Relaxed structures: amorphous SiO2/HfO2 with an oxide layer of 50% Cs and 50% Na

Each slab has the added oxide between SiO2 below and HfO2 above. Learned potentials melted, quenched and relaxed it. DFT then relaxed only its middle, for up to 12 steps.

A slab (Cs4Hf24Na4O100Si24), relaxed in r2SCAN:
156
Lattice="10.5 0 0 0 10.5 0 0 0 29" pbc="T T F"
O 5.09 1.649 5.086
O 2.459 2.173 5.101
O 3.092 10.142 5.068
O 7.808 2.2 5.351
O 2.63 7.328 5.375
Si 3.602 1.123 5.571
O 6.095 4.151 5.612
O 10.441 2.784 5.666
O 9.418 0.23 5.829
Si 6.279 2.517 5.803
O 2.141 4.635 5.759
O 0.182 6.115 5.821
Si 3.26 8.761 5.919
Si 1.507 3.139 5.998
Si 9.194 1.832 6.127
O 4.846 8.746 6.142
Si 1.749 6.162 6.151
O 8.343 5.433 6.258
O 9.32 8.074 6.386
Si 6.777 5.261 6.603
O 6.265 6.781 6.558
O 7.219 9.412 6.681
Si 9.443 6.507 6.757
Si 8.832 9.543 6.782
Si 6.088 8.315 7.048
O 3.617 1.126 7.202
O 6.202 2.205 7.402
O 2.619 8.9 7.396
O 1.699 2.822 7.593
O 8.988 1.961 7.752
O 1.749 6.509 7.759
O 6.53 4.688 8.103
Si 3.077 2.262 8.229
O 4.138 3.494 8.329
O 9.324 9.931 8.28
O 9.465 6.393 8.389
Si 5.746 3.326 8.48
Si 2.61 7.685 8.471
O 5.972 8.357 8.681
O 3.969 6.852 8.785
Si 9.21 0.9 8.961
O 3.013 1.577 9.687
Si 5.168 7.41 9.717
O 1.982 8.438 9.71
O 0.054 1.307 9.779
O 8.008 0.834 10.039
O 6.138 2.867 9.955
Si 9.347 6.652 10.002
O 5.95 6.096 10.218
O 8.492 7.969 10.404
O 8.49 5.414 10.704
O 0.304 6.903 10.748
O 4.606 8.208 10.965
Si 1.151 8.296 11.083
Si 0.315 0.828 11.312
Si 3.19 1.385 11.282
O 0.436 9.723 11.287
Si 7.004 5.701 11.374
Si 5.889 2.866 11.532
Si 7.965 0.692 11.664
O 3.666 10.448 11.739
O 4.291 2.523 11.827
O 1.654 1.6 11.874
Si 8.207 8.191 12.045
O 6.321 4.358 12.089
O 7.541 9.706 12.118
O 9.467 1.147 12.175
O 6.84 1.747 12.205
O 2.298 8.181 12.238
Si 3.856 8.896 12.26
O 7.089 6.976 12.357
O 9.418 8.004 12.991
Cs 3.028 5.425 13.074
O 4.593 8.646 13.592
Na 7.733 8.635 15.044
Cs 0.641 9.115 14.998
Cs 5.512 1.127 15.345
Cs 10.017 5.424 15.383
Na 6.591 4.874 15.574
Na 3.938 8.332 15.686
O 2.225 6.77 16
O 7.592 6.75 16.038
O 2.916 10.368 15.985
O 8.09 3.35 16.321
O 8.214 10.333 16.343
Na 9.653 1.632 16.607
O 1.145 1.616 17.814
O 3.808 1.794 17.803
O 6.184 5.032 17.847
O 6.173 8.607 17.834
O 1.047 8.785 17.825
Hf 2.594 10.357 17.835
O 1.021 4.819 17.859
O 3.554 4.991 17.864
Hf 2.337 6.77 17.902
Hf 7.35 6.838 17.941
O 3.556 8.444 17.886
O 6.663 1.557 18.106
Hf 7.579 3.507 18.175
Hf 7.589 10.099 18.155
Hf 2.557 3.304 18.332
O 8.698 5.402 18.524
O 8.698 8.234 18.559
O 9.288 0.09 19.138
O 9.302 3.03 19.127
Hf 10.362 4.912 19.432
Hf 10.423 8.74 19.414
Hf 0.072 1.527 19.532
Hf 5.12 1.573 19.463
Hf 4.923 5.113 19.501
Hf 4.888 8.524 19.47
O 3.946 10.374 19.462
O 0.788 6.811 19.71
O 3.736 6.768 19.689
O 3.865 3.316 19.828
O 6.312 6.811 19.883
O 1.22 3.306 19.963
O 6.388 3.388 19.96
O 1.213 10.333 19.967
O 6.4 10.26 19.973
O 5.215 1.57 21.606
O 10.466 1.575 21.595
O 5.211 5.065 21.608
O 10.461 5.071 21.595
O 5.212 8.561 21.608
O 10.463 8.573 21.596
O 2.495 1.57 21.79
O 7.743 1.568 21.8
O 2.49 5.074 21.793
O 7.737 5.065 21.808
O 2.492 8.573 21.792
O 7.741 8.567 21.803
Hf 1.377 3.321 22.074
Hf 6.626 3.315 22.095
Hf 1.376 6.822 22.076
Hf 6.626 6.816 22.094
Hf 1.377 10.322 22.076
Hf 6.629 10.317 22.09
Hf 3.961 1.568 23.187
Hf 9.218 1.569 23.185
Hf 3.959 5.069 23.189
Hf 9.218 5.066 23.187
Hf 3.959 8.569 23.189
Hf 9.216 8.568 23.186
O 0.013 3.321 23.552
O 2.814 3.321 23.603
O 5.256 3.316 23.567
O 8.071 3.315 23.62
O 0.012 6.82 23.553
O 2.814 6.823 23.608
O 5.257 6.814 23.567
O 8.072 6.82 23.616
O 0.011 10.324 23.551
O 2.813 10.32 23.611
O 5.256 10.318 23.558
O 8.07 10.32 23.616

A slab (Cs4Hf24Na4O100Si24), relaxed in r2SCAN:
156
Lattice="10.5 0 0 0 10.5 0 0 0 29" pbc="T T F"
O 4.387 8.602 5.086
O 2.157 7.042 5.226
O 7.006 9.18 5.251
O 1.742 9.541 5.304
O 4.971 0.527 5.496
O 9.665 8.575 5.513
Si 2.89 8.423 5.661
Si 5.517 9.542 5.803
O 5.868 2.868 5.941
O 10.315 5.756 5.906
O 10.125 0.453 6.034
O 2.182 4.626 5.965
O 7.888 6.806 6.01
O 8.047 4.34 6.11
Si 8.16 8.385 6.085
Si 0.329 9.527 6.123
O 3.144 2.26 6.249
Si 1.388 6 6.203
Si 4.702 1.822 6.407
O 0.4 2.81 6.424
Si 8.85 5.644 6.574
Si 1.938 3.24 6.728
Si 7.188 3.207 6.832
Si 9.874 1.693 7.005
O 8.286 2.009 6.988
O 3.113 8.473 7.278
O 5.635 9.435 7.416
O 1.496 6.551 7.735
O 8.072 8.752 7.679
O 0.643 9.047 7.661
O 4.987 1.571 8
O 8.966 5.626 8.198
Si 1.843 8.073 8.203
O 1.97 3.516 8.313
O 6.578 3.609 8.302
O 10.328 1.296 8.49
Si 6.776 9.222 8.543
O 4.32 5.693 8.79
Si 5.499 2.655 9.134
Si 3.112 4.543 9.204
O 6.241 7.785 9.152
O 9.016 3.394 9.499
Si 8.455 4.922 9.598
Si 5.607 6.385 9.638
O 7.121 10.34 9.577
O 4.139 3.377 9.715
O 2.08 8.048 9.778
Si 10.098 2.222 9.946
O 6.878 5.364 9.853
Na 9.471 9.614 9.885
Na 2.675 1.287 10.096
O 4.419 0.005 10.264
O 2.234 5.375 10.276
O 6.171 1.994 10.437
Si 5.885 0.358 10.632
O 0.948 2.604 10.638
Si 1.934 6.859 10.919
O 9.298 1.207 10.961
O 8.999 5.429 11.031
O 5.144 6.657 11.143
O 0.413 7.028 11.394
O 6.447 10.188 11.966
Si 9.899 6.063 12.243
O 2.855 7.119 12.196
O 9.13 9.56 12.23
Si 9.338 0.681 12.523
Na 6.914 5.524 12.453
Si 4.441 6.937 12.597
Na 0.831 3.023 12.956
O 8.822 7.052 13.017
O 0.032 5.037 13.235
O 4.883 8.395 13.156
O 0.265 0.856 13.281
Si 5.979 9.551 13.377
O 8.235 1.352 13.483
O 4.808 5.731 13.527
Si 8.877 8.609 13.555
O 7.351 8.934 14.067
Cs 4.084 2.901 14.159
O 5.551 0.278 14.3
O 9.983 8.96 14.632
Cs 1.964 6.687 15.116
Hf 0.417 0.306 15.272
Hf 7.196 1.014 15.257
O 1.317 2.114 15.563
O 2.076 9.84 15.643
O 6.35 2.579 15.928
Cs 8.988 4.584 15.987
O 9.086 0.632 16.291
O 6.464 0.149 16.904
O 3.937 2.932 17.265
Hf 2.047 2.493 17.4
O 4.236 8.308 17.432
O 1.169 7.981 17.486
Hf 2.609 9.44 17.515
O 1.023 4.158 17.555
O 1.348 0.635 17.919
Hf 5.573 1.907 17.942
O 7.771 2.406 18.094
O 7.694 8.747 18.07
O 4.148 0.346 18.189
Hf 8.284 0.373 18.257
Hf 5.638 9.355 18.411
Cs 4.329 5.608 18.637
O 7.238 5.564 18.634
O 9.769 6.017 19.086
O 6.55 0.475 19.3
Hf 0.705 7.553 19.3
Hf 7.864 7.308 19.427
Hf 7.632 3.848 19.48
Hf 0.612 4.508 19.472
O 9.724 0.594 19.559
O 1.831 2.63 19.668
O 1.856 6.037 19.725
O 1.993 9.21 19.673
O 5.828 3.112 19.754
O 6.024 8.04 19.941
Hf 1.062 0.635 19.951
O 9.496 3.365 20.056
O 9.474 8.355 20.061
O 0.653 4.539 21.645
O 4.153 4.54 21.646
O 7.655 4.537 21.645
O 0.661 9.79 21.64
O 4.16 9.785 21.641
O 7.654 9.789 21.644
O 0.654 2.014 21.838
O 4.156 2.012 21.832
O 7.652 2.011 21.836
O 0.65 7.263 21.839
O 4.154 7.26 21.842
O 7.658 7.259 21.833
Hf 2.405 3.129 22.125
Hf 5.903 3.131 22.127
Hf 9.402 3.129 22.127
Hf 2.403 8.376 22.124
Hf 5.907 8.377 22.125
Hf 9.403 8.379 22.124
Hf 0.655 0.541 23.225
Hf 4.157 0.541 23.223
Hf 7.653 0.543 23.227
Hf 0.649 5.791 23.23
Hf 4.151 5.791 23.232
Hf 7.654 5.793 23.229
O 2.408 1.687 23.648
O 2.401 4.495 23.601
O 5.901 4.499 23.602
O 9.402 4.499 23.6
O 2.408 9.745 23.596
O 5.907 9.748 23.598
O 9.408 9.752 23.592
O 5.902 1.692 23.655
O 9.402 1.692 23.654
O 2.398 6.938 23.654
O 5.907 6.94 23.652
O 9.4 6.943 23.66

A slab (Cs4Hf24Na4O100Si24), relaxed in r2SCAN:
156
Lattice="10.5 0 0 0 10.5 0 0 0 29" pbc="T T F"
O 2.104 0.169 5.231
O 1.002 2.716 5.168
O 2.278 7.878 5.19
O 9.487 4.816 5.285
O 1.642 5.239 5.297
O 3.65 2.209 5.433
O 10.461 9.365 5.493
Si 0.465 4.179 5.71
Si 2.14 1.703 5.783
Si 1.547 9.244 5.772
O 7.857 9.764 5.839
O 6.905 5.936 5.934
O 4.192 6.049 5.875
Si 2.596 6.413 5.895
O 9.032 7.354 5.876
O 5.622 3.816 6.032
Si 8.516 5.862 6.146
O 6.033 1.217 6.205
Si 9.152 8.893 6.304
Si 4.952 2.414 6.381
Si 5.515 5.344 6.548
Si 6.982 0.121 6.907
O 0.287 3.91 7.301
O 2.01 1.713 7.419
O 2.138 6.531 7.45
O 1.738 9.137 7.375
O 8.753 5.523 7.71
O 6.092 9.52 7.737
O 8.085 0.843 7.891
O 4.447 2.524 7.931
O 9.304 9.105 7.94
O 5.449 5.414 8.184
O 3.814 0.083 8.299
Si 2.284 7.912 8.272
Si 9.769 4.477 8.401
Si 3.244 1.565 8.461
O 3.886 8.082 8.521
Si 4.805 9.402 8.708
Si 9.047 10.477 8.853
O 8.838 3.438 9.226
O 10.414 0.724 9.288
O 0.159 5.291 9.518
O 1.312 7.914 9.514
Si 5.054 4.97 9.721
O 3.597 4.147 9.917
O 3.35 1.675 10.07
O 6.477 4.285 10.2
O 5.077 9.381 10.316
O 8.225 10.353 10.265
Si 7.971 3.766 10.584
O 4.86 6.23 10.695
Si 0.406 0.906 10.848
Si 2.747 2.996 10.793
O 1.212 2.343 10.851
Cs 7.648 7.612 10.937
Si 0.016 5.527 11.12
Si 1.302 8.317 11.062
O 7.624 2.355 11.297
O 0.919 9.893 11.252
O 8.996 4.849 11.398
O 0.199 7.144 11.568
O 2.814 8.24 11.567
Si 8.16 0.822 11.66
Si 4.224 9.098 11.765
O 9.743 1.123 11.948
O 1.246 4.811 11.883
Na 5.31 1.675 12.032
O 3.212 3.261 12.322
Si 4.946 6.301 12.376
O 5.107 7.952 12.576
O 4.078 10.431 12.564
O 7.246 0.186 12.751
O 3.458 5.851 12.938
Si 2.462 4.608 12.985
O 6.155 5.526 12.971
Na 5.637 9.744 14.155
O 1.917 4.244 14.4
Cs 7.596 6.786 15.24
Cs 2.34 1.281 15.322
Cs 7.546 2.739 15.773
O 0.297 6.359 16.024
O 4.425 9.864 15.972
Hf 1.876 5.14 16.244
Na 2.406 8.423 16.152
O 3.401 6.334 16.494
O 2.942 3.652 17.24
O 8.37 5.104 17.482
O 8.514 0.801 17.67
O 8.698 8.213 17.72
O 0.702 0.877 17.779
O 5.882 1.349 17.761
O 0.66 4.698 17.846
O 5.976 8.065 17.782
Hf 4.839 9.94 17.845
O 5.555 4.654 17.944
Hf 9.849 6.41 17.944
O 0.721 8.232 17.873
Na 9.892 2.771 17.99
Hf 4.613 6.546 18.179
Hf 9.818 9.884 18.258
O 3.457 0.876 18.372
Hf 4.489 2.793 18.364
O 3.514 8.499 18.493
Hf 7.3 1.179 19.327
O 8.192 2.983 19.329
Hf 7.242 4.721 19.273
O 3.035 6.125 19.337
Hf 1.774 1.239 19.416
Hf 7.305 8.156 19.386
Hf 1.805 4.48 19.486
Hf 1.861 7.963 19.451
O 8.38 6.428 19.607
O 5.926 9.91 19.748
O 3.092 2.959 19.786
O 0.549 6.362 19.816
O 8.514 9.867 19.783
O 0.566 2.841 19.89
O 5.776 2.849 19.909
O 5.819 6.461 19.863
O 0.852 9.864 19.885
O 1.74 1.136 21.53
O 6.987 1.132 21.518
O 1.743 4.633 21.536
O 6.99 4.639 21.52
O 1.74 8.129 21.529
O 6.988 8.13 21.524
O 4.46 1.124 21.718
O 9.715 1.134 21.719
O 4.465 4.627 21.727
O 9.716 4.631 21.724
O 4.463 8.125 21.724
O 9.715 8.132 21.718
Hf 0.333 2.882 22.018
Hf 5.576 2.876 22.002
Hf 0.334 6.382 22.015
Hf 5.582 6.377 22.012
Hf 0.331 9.882 22.009
Hf 5.577 9.877 22.007
Hf 2.996 1.124 23.114
Hf 8.243 1.131 23.103
Hf 2.999 4.624 23.12
Hf 8.243 4.631 23.106
Hf 2.996 8.123 23.115
Hf 8.246 8.131 23.106
O 1.704 2.876 23.493
O 4.147 2.871 23.537
O 6.951 2.883 23.469
O 9.391 2.88 23.539
O 1.704 6.383 23.491
O 4.147 6.373 23.542
O 6.953 6.382 23.485
O 9.393 6.383 23.533
O 1.704 9.881 23.481
O 4.147 9.873 23.54
O 6.952 9.887 23.476
O 9.393 9.881 23.532

A slab (Cs4Hf24Na4O100Si24), relaxed in r2SCAN:
156
Lattice="10.5 0 0 0 10.5 0 0 0 29" pbc="T T F"
O 3.56 4.599 5.036
O 1.228 3.155 5.239
O 6.222 5.467 5.29
O 5.62 2.829 5.362
O 1.014 5.761 5.389
O 0.452 0.403 5.633
O 6.392 0.08 5.747
Si 5.069 4.354 5.682
Si 2.032 4.522 5.688
O 8.871 6.285 5.704
O 6.923 8.059 5.811
O 0.21 8.219 5.894
Si 7.275 6.494 6.045
Si 0.953 1.858 6.2
Si 10.4 6.647 6.19
Si 6.131 1.59 6.314
Si 7.186 9.444 6.626
Si 10.399 9.663 6.566
O 8.786 9.761 6.736
O 2.431 1.623 6.809
O 7.603 1.926 6.873
O 10.278 2.245 7.254
O 4.848 4.446 7.289
O 2.263 4.556 7.299
O 5.017 1.381 7.467
O 8.531 4.134 7.629
O 7.056 6.276 7.636
Si 8.781 2.547 7.761
O 0.083 6.417 7.8
Si 3.51 1.493 8.001
O 0.661 9.747 8.011
O 6.623 9.384 8.161
Si 3.548 4.322 8.258
Si 7.683 5.137 8.567
O 3.064 0.186 8.81
O 3.448 2.837 8.906
Si 1.812 9.706 9.156
O 8.728 2.09 9.308
Si 10.305 6.152 9.364
O 6.57 4.427 9.465
O 3.608 5.366 9.456
O 8.769 5.76 9.557
O 2.575 8.364 9.62
Si 6.549 9.346 9.81
Na 0.557 2.132 9.875
O 0.658 4.897 9.992
O 4.993 9.193 10.217
O 0.017 7.447 10.312
O 7.098 0.306 10.361
O 7.322 8.065 10.402
O 1.046 10.354 10.437
Si 7.987 1.607 10.723
Si 3.707 8.486 10.853
Si 6.563 4.375 11.108
Si 3.781 5.407 11.08
O 7.186 2.876 11.379
O 3.859 6.982 11.414
O 5.007 4.465 11.53
Si 0.936 4.691 11.617
O 9.252 1.25 11.657
O 7.283 5.659 11.737
O 2.526 4.717 11.817
Si 7.249 7.344 11.944
Si 10.28 7.424 11.942
O 3.02 9.51 11.941
O 0.398 3.212 11.956
Si 1.455 9.963 11.992
O 0.298 5.942 12.42
O 8.799 7.624 12.461
O 0.657 8.655 12.532
O 1.065 0.788 12.808
Si 10.292 1.88 12.796
O 6.135 7.922 12.835
O 9.713 2.154 14.191
Cs 9.608 9.759 15.523
Cs 2.869 7.711 15.946
Na 5.254 10.21 15.892
Cs 1.58 2.818 15.981
Cs 7.724 2.853 16.104
O 3.512 0.709 16.619
O 3.589 5.001 16.638
O 7.251 10.439 16.596
Na 4.537 2.864 16.843
Na 7.02 8.056 17.229
O 5.224 9.389 18.225
O 1.738 9.452 18.341
O 5.593 4.14 18.399
O 8.837 4.216 18.441
O 1.786 6.689 18.441
O 5.479 6.69 18.435
O 8.748 6.712 18.435
O 9.035 9.411 18.405
Hf 3.545 0.224 18.539
O 8.938 1.442 18.453
O 1.69 1.478 18.548
O 5.448 1.468 18.453
O 1.657 4.202 18.456
Hf 3.591 5.352 18.529
Hf 7.124 0.167 18.574
Hf 0.064 5.371 18.943
Hf 0.118 0.116 18.995
Hf 7.111 5.369 19.011
Hf 5.25 8.091 19.933
Hf 1.858 2.833 20.015
Hf 5.39 2.768 20.001
Hf 8.839 2.767 20.028
O 3.632 3.909 19.997
Hf 1.894 8.059 19.965
Hf 8.853 8.08 19.994
O 7.07 9.143 19.977
O 3.557 9.222 20.123
O 3.608 1.443 20.372
O 7.151 1.414 20.413
O 7.139 3.947 20.404
O 0.053 3.956 20.358
O 3.607 6.696 20.378
O 0.133 9.185 20.382
O 0.052 1.437 20.522
O 0.058 6.676 20.452
O 7.124 6.69 20.513
O 1.845 2.58 22.13
O 5.348 2.583 22.127
O 8.839 2.586 22.131
O 1.861 7.829 22.123
O 5.354 7.832 22.123
O 8.847 7.834 22.129
O 1.85 0.054 22.319
O 5.354 0.057 22.317
O 8.852 0.056 22.321
O 1.853 5.302 22.322
O 5.354 5.304 22.325
O 8.853 5.308 22.332
Hf 0.101 1.17 22.612
Hf 3.602 1.171 22.607
Hf 7.101 1.175 22.61
Hf 0.106 6.417 22.612
Hf 3.605 6.42 22.609
Hf 7.102 6.423 22.615
Hf 1.851 3.833 23.715
Hf 5.35 3.834 23.715
Hf 8.849 3.835 23.719
Hf 1.856 9.082 23.707
Hf 5.354 9.085 23.707
Hf 8.853 9.086 23.712
O 0.095 2.538 24.085
O 3.6 2.54 24.082
O 7.094 2.542 24.087
O 0.105 4.98 24.145
O 3.599 4.983 24.14
O 7.1 4.985 24.144
O 0.11 7.788 24.079
O 3.609 7.791 24.08
O 7.099 7.793 24.087
O 0.103 10.229 24.138
O 3.603 10.233 24.132
O 7.105 10.235 24.135

A slab (Cs4Hf24Na4O100Si24), relaxed in r2SCAN:
156
Lattice="10.5 0 0 0 10.5 0 0 0 29" pbc="T T F"
O 8.038 7.598 5.091
O 9.515 9.741 5.114
O 1.297 8.131 5.176
O 1.598 0.231 5.341
O 1.614 5.299 5.294
O 8.597 4.931 5.476
O 2.584 2.646 5.59
O 6.602 9.758 5.57
Si 8.099 9.102 5.721
Si 0.568 9.525 5.674
Si 1.216 6.733 6.017
O 4.185 0.449 6.052
O 0.085 3.268 6.088
Si 1.607 3.85 6.098
Si 8.619 6.443 6.055
Si 2.69 1.112 6.173
O 10.165 6.702 6.457
Si 9.147 3.828 6.552
O 7.977 2.748 6.718
Si 5.559 10.349 6.71
O 8.351 9.051 7.333
O 0.426 9.484 7.3
O 7.773 6.522 7.428
O 2.138 6.81 7.352
O 6.371 1.012 7.457
O 2.039 4.202 7.617
O 2.243 1.185 7.743
O 9.152 0.88 7.918
Si 7.746 1.691 7.913
O 5.19 9.317 7.941
O 9.245 4.48 8.06
Si 9.56 9.828 8.088
Si 2.451 5.575 8.365
Si 8.066 5.465 8.608
O 4.051 5.562 8.61
O 6.657 4.666 8.687
Si 2.534 1.214 9.321
Na 7.23 8.104 9.401
O 4.079 0.74 9.463
O 7.5 2.034 9.483
Si 4.856 9.844 9.463
Si 5.312 5.122 9.554
O 1.503 5.694 9.625
O 9.524 9.379 9.614
O 2.353 2.675 9.996
O 8.555 6.195 9.967
O 1.617 0.175 10.149
O 6.317 10.185 10.108
O 4.139 8.642 10.214
O 5.556 6.5 10.394
O 4.978 3.937 10.568
Si 7.031 1.052 10.698
Si 1.584 5.871 11.214
Si 9.255 9.587 11.22
Si 4.462 7.421 11.27
O 8.302 0.385 11.454
O 2.967 6.687 11.518
Si 2.211 2.899 11.619
O 0.209 6.608 11.631
Si 9.036 6.576 11.571
O 8.571 8.186 11.618
O 6.092 1.849 11.709
Si 1.471 0.169 11.807
O 1.686 4.405 11.92
Si 5.166 3.2 12.037
O 0.073 9.854 12.074
O 1.187 1.771 12.173
O 3.641 2.628 12.317
O 5.068 7.831 12.639
O 8.374 5.756 12.703
O 2.617 10.048 12.655
O 5.678 4.002 13.261
Na 2.858 8.028 13.469
Na 6.284 6.101 13.615
Cs 5.108 0.017 14.07
Cs 8.515 3.752 15.281
Cs 1.076 10.481 15.344
Cs 3.151 4.378 15.412
O 3.525 7.563 15.391
O 0.484 2.413 16.265
O 5.703 6.196 16.296
Si 4.777 7.565 16.335
O 5.737 8.918 16.347
Na 8.007 8.211 16.551
O 9.463 10.456 17.889
O 4.376 7.57 17.966
O 4.412 0.688 18.1
Hf 0.548 2.529 18.146
O 4.508 3.967 18.096
O 9.742 4.301 18.064
O 9.662 7.524 18.09
O 6.896 0.638 18.169
O 7.005 4.004 18.154
O 1.777 4.25 18.166
O 1.661 7.582 18.247
O 1.543 0.518 18.257
O 6.903 7.569 18.347
Hf 5.766 5.72 18.4
Hf 5.688 9.439 18.436
Hf 5.672 2.312 18.649
Hf 0.428 5.874 18.648
Hf 0.375 9.259 18.662
O 9.482 2.23 19.51
Hf 8.388 0.494 19.575
Hf 3.03 0.609 19.662
Hf 8.402 4.037 19.651
Hf 3.136 4.074 19.694
Hf 3.112 7.582 19.679
O 4.285 5.852 19.813
Hf 8.331 7.54 19.75
O 4.237 9.318 19.828
O 4.285 2.325 20.061
O 1.786 2.39 20.058
O 7.018 5.744 20.105
O 9.537 5.833 20.072
O 9.543 9.256 20.13
O 6.992 9.37 20.099
O 7.033 2.332 20.169
O 1.773 5.834 20.188
O 1.772 9.321 20.189
O 2.918 0.572 21.817
O 8.168 0.572 21.821
O 2.916 4.072 21.819
O 8.168 4.072 21.823
O 2.918 7.572 21.816
O 8.17 7.571 21.821
O 0.389 0.572 22.009
O 5.64 0.572 22.013
O 0.388 4.073 22.014
O 5.638 4.07 22.013
O 0.389 7.573 22.013
O 5.642 7.571 22.012
Hf 1.504 2.323 22.3
Hf 6.755 2.322 22.305
Hf 1.503 5.824 22.3
Hf 6.755 5.82 22.304
Hf 1.505 9.322 22.298
Hf 6.756 9.322 22.303
Hf 4.168 0.57 23.403
Hf 9.421 0.571 23.404
Hf 4.167 4.07 23.404
Hf 9.418 4.071 23.407
Hf 4.168 7.571 23.4
Hf 9.419 7.572 23.406
O 0.066 2.32 23.827
O 2.873 2.324 23.775
O 5.315 2.321 23.83
O 8.124 2.324 23.78
O 0.065 5.822 23.828
O 2.872 5.826 23.774
O 5.313 5.82 23.826
O 8.123 5.823 23.779
O 0.066 9.322 23.826
O 2.873 9.325 23.773
O 5.315 9.32 23.826
O 8.124 9.324 23.778

A slab (Cs4Hf24Na4O100Si24), relaxed in r2SCAN:
156
Lattice="10.5 0 0 0 10.5 0 0 0 29" pbc="T T F"
O 6.117 7.909 5.142
O 3.55 8.438 5.08
O 8.722 7.001 5.313
O 0.806 8.001 5.275
O 2.307 5.9 5.522
O 5.354 0.035 5.739
Si 2.321 7.546 5.702
O 6.654 5.325 5.783
Si 4.986 8.916 5.767
Si 7.18 6.887 5.873
O 6.625 2.439 6.144
Si 10.06 7.42 6.179
O 7.717 10.283 6.608
Si 6.469 0.862 6.664
O 0.992 3.598 6.715
Si 6.401 3.985 6.725
Si 1.484 5.181 6.77
O 0.138 6.085 6.94
O 9.618 8.591 7.231
O 4.889 4.062 7.295
O 2.421 7.739 7.317
O 7.299 7.582 7.358
O 4.834 8.659 7.373
Si 8.091 9.01 7.596
O 7.447 4.266 7.925
O 2.571 5.163 7.996
Si 1.266 2.675 8.05
O 0.709 1.144 8.163
O 2.889 2.609 8.241
Si 3.432 8.661 8.168
O 2.777 10.134 8.16
O 6.251 1.048 8.289
Si 3.678 4.028 8.361
Si 1.464 0.023 9.022
O 8.201 9.45 9.188
O 0.265 9.469 9.217
O 0.507 3.285 9.353
Si 7.236 4.175 9.562
O 3.826 8.127 9.606
Si 5.869 1.399 9.781
O 4.071 4.117 9.893
Na 6.36 7.877 9.88
O 6.469 2.824 10.029
O 9.255 1.206 10.084
O 6.29 5.395 10.12
Si 9.5 10.062 10.128
O 8.692 3.952 10.173
Si 9.833 2.767 10.462
O 1.875 0.402 10.558
O 5.01 0.636 10.77
Si 4.88 4.992 11.074
Si 3.673 7.828 11.227
O 3.788 6.211 11.267
Na 2.112 2.811 11.369
O 7.592 8.312 11.623
O 2.193 8.426 11.58
O 10.238 9.699 11.581
Si 1.398 9.868 11.796
O 10.392 2.926 11.896
O 4.965 8.394 11.946
O 5.23 4.187 12.331
Cs 9.324 6.08 12.324
Na 4.951 2.086 12.702
Si 6.471 8.357 12.759
O 1.779 10.412 13.215
O 2.661 2.433 13.344
O 6.538 6.946 13.612
O 6.461 9.766 13.57
Si 2.592 1.078 14.171
O 4.235 0.742 14.262
Cs 2.366 4.88 14.757
Si 5.488 10.272 14.822
Cs 9.495 2.409 14.949
O 4.585 8.976 15.051
Si 6.279 6.487 15.224
Cs 9.936 9.05 15.176
O 4.636 6.528 15.423
O 1.789 1.096 15.547
O 6.756 5.025 15.728
O 2.205 7.69 15.652
O 6.401 0.662 15.773
Si 3.792 7.875 15.892
O 6.99 7.701 15.993
Na 4.505 2.129 16.076
O 3.675 0.274 17.385
O 8.351 2.667 17.53
O 0.544 2.799 17.52
O 3.865 8.213 17.458
O 5.866 2.637 17.641
O 3.077 2.898 17.627
O 0.491 6.02 17.56
O 8.604 9.7 17.636
Hf 1.858 1.049 17.738
O 2.993 5.888 17.705
O 1.004 9.602 17.657
Hf 7.122 4.323 17.775
O 8.155 6.147 17.803
Hf 1.778 7.681 17.872
O 6.044 9.665 17.9
Hf 6.98 0.928 17.974
Hf 7.255 8.074 17.979
Hf 1.695 4.375 18.203
O 5.504 4.649 18.943
Hf 4.344 9.776 18.99
Hf 9.649 2.636 19.157
Hf 4.42 2.684 19.165
Hf 9.621 6.134 19.2
Hf 4.293 6.241 19.243
O 5.744 7.523 19.158
Hf 9.892 9.664 19.198
O 0.343 0.964 19.258
O 0.336 7.821 19.334
O 5.552 0.975 19.457
O 2.98 0.993 19.613
O 8.3 0.967 19.593
O 8.228 4.32 19.57
O 0.259 4.395 19.587
O 2.976 7.951 19.636
O 3.046 4.368 19.733
O 8.408 7.975 19.663
O 4.178 2.682 21.3
O 9.427 2.679 21.299
O 4.179 6.171 21.299
O 9.428 6.176 21.298
O 4.181 9.672 21.294
O 9.434 9.674 21.298
O 1.648 2.675 21.489
O 6.899 2.676 21.492
O 1.649 6.174 21.489
O 6.9 6.174 21.495
O 1.654 9.675 21.497
O 6.904 9.673 21.487
Hf 2.765 0.926 21.779
Hf 8.017 0.926 21.775
Hf 2.769 4.425 21.781
Hf 8.018 4.425 21.781
Hf 2.768 7.923 21.776
Hf 8.02 7.924 21.78
Hf 0.179 2.675 22.883
Hf 5.431 2.675 22.885
Hf 0.182 6.174 22.884
Hf 5.431 6.173 22.886
Hf 0.181 9.674 22.886
Hf 5.433 9.672 22.878
O 4.134 0.927 23.25
O 4.138 7.925 23.249
O 1.325 0.926 23.308
O 6.575 0.922 23.3
O 9.382 0.928 23.251
O 1.329 4.422 23.307
O 4.135 4.432 23.259
O 6.579 4.421 23.31
O 9.386 4.432 23.256
O 1.33 7.922 23.306
O 6.58 7.926 23.307
O 9.388 7.926 23.256
